Relaxed point defects in Sc2Se2S (C2/m)

Each is one defect in a periodic cell, named by the atoms that it adds and removes. Nearby atoms may have rearranged, and its site needn't be the most stable one. Unless it was free, the lattice is the bulk crystal's, which may come from another functional.

One interstitial Cu atom (CuS20Sc40Se40, charge +1), relaxed in r2SCAN:
101
Lattice="4.5927 -11.4581 6.208 4.5927 11.4581 6.208 -11.7181 -5.7291 6.1687" pbc="T T T"
Se 1.094 -1.847 1.561
Se 1.091 1.849 1.557
Cu -0.333 0.003 2.612
Se -6.264 -3.843 4.607
Se 0.256 -3.843 4.626
Se -3.018 -1.874 4.635
Se 0.258 3.85 4.624
S -2.931 -5.727 4.74
S 0.309 0.002 4.754
Sc 1.341 -9.56 6.186
Sc -1.913 -7.59 6.194
Sc -5.148 -5.73 6.159
Sc 1.348 -5.725 6.2
Sc -8.419 -3.858 6.163
Sc -1.916 -3.864 6.194
Sc -5.185 -1.872 6.193
Sc 1.353 -1.899 6.207
Sc -1.96 0.003 6.235
Sc 1.351 1.905 6.205
Sc -1.918 3.864 6.185
Sc 1.352 5.73 6.195
S 2.365 -11.456 7.647
S -7.376 -5.73 7.595
S -0.883 -5.726 7.628
S 5.632 -5.737 7.648
S -4.165 0.001 7.632
S 2.356 0.004 7.603
S -0.878 5.731 7.616
S 5.643 5.741 7.644
Se -7.349 -9.569 7.736
Se -4.083 -7.612 7.744
Se -4.087 -3.85 7.747
Se -7.36 -1.892 7.749
Se -4.082 3.848 7.749
Se -0.821 -9.574 7.755
Se 2.439 -7.616 7.766
Se 2.438 -3.849 7.767
Se -0.82 -1.883 7.758
Se 5.698 -1.888 7.776
Se -0.822 1.886 7.755
Se 5.7 1.887 7.773
Se 2.441 3.851 7.769
Se 2.438 7.616 7.766
Sc -6.139 -11.457 9.269
Sc 0.333 -11.457 9.32
Sc -9.256 -5.727 9.283
Sc -2.88 -5.731 9.283
Sc 3.639 -5.734 9.302
Sc -6.15 0.001 9.281
Sc 0.384 0.004 9.294
Sc -2.851 5.731 9.255
Sc 3.651 5.738 9.297
Se -4.943 -13.347 10.823
Se -4.939 -9.581 10.816
Se 1.573 -9.581 10.84
Se -8.185 -7.615 10.815
Se -1.679 -7.61 10.824
Se 4.849 -3.851 10.83
Se -8.186 -3.838 10.816
Se -1.677 -3.848 10.819
Se -4.937 -1.874 10.816
Se 1.59 -1.877 10.827
Se -4.944 1.892 10.82
Se 1.592 1.883 10.827
Se -1.668 3.849 10.813
Se 4.85 3.859 10.835
S -8.137 -11.452 10.928
S -4.872 -5.73 10.941
S 1.652 -5.731 10.949
S -8.137 -0.004 10.933
S -1.607 0.002 10.943
S -4.841 5.729 10.912
S -1.627 -11.461 10.961
S 4.933 0.001 10.99
Sc -7.123 -13.305 12.36
Sc -3.854 -11.462 12.388
Sc -7.1 -9.603 12.379
Sc -0.601 -9.584 12.396
Sc -3.847 -7.593 12.38
Sc -7.093 -5.729 12.384
Sc -0.585 -5.728 12.386
Sc -3.842 -3.866 12.379
Sc 2.672 -3.863 12.386
Sc -7.095 -1.853 12.384
Sc -0.583 -1.863 12.386
Sc 5.935 -1.895 12.396
Sc -3.833 0.004 12.373
Sc 2.682 0 12.398
Sc -7.121 1.853 12.366
Sc -0.577 1.863 12.383
Sc -3.821 3.856 12.37
S -2.821 -5.729 13.819
S 0.444 0.002 13.827
Se -2.753 -1.878 13.946
Se -2.765 -9.581 13.953
Se 0.512 -3.848 13.951
Se 3.772 -1.886 13.963
Sc -4.825 -5.728 15.459
Se -3.62 -7.625 16.988
Se -3.621 -3.828 16.984
Sc -2.446 -5.728 18.404
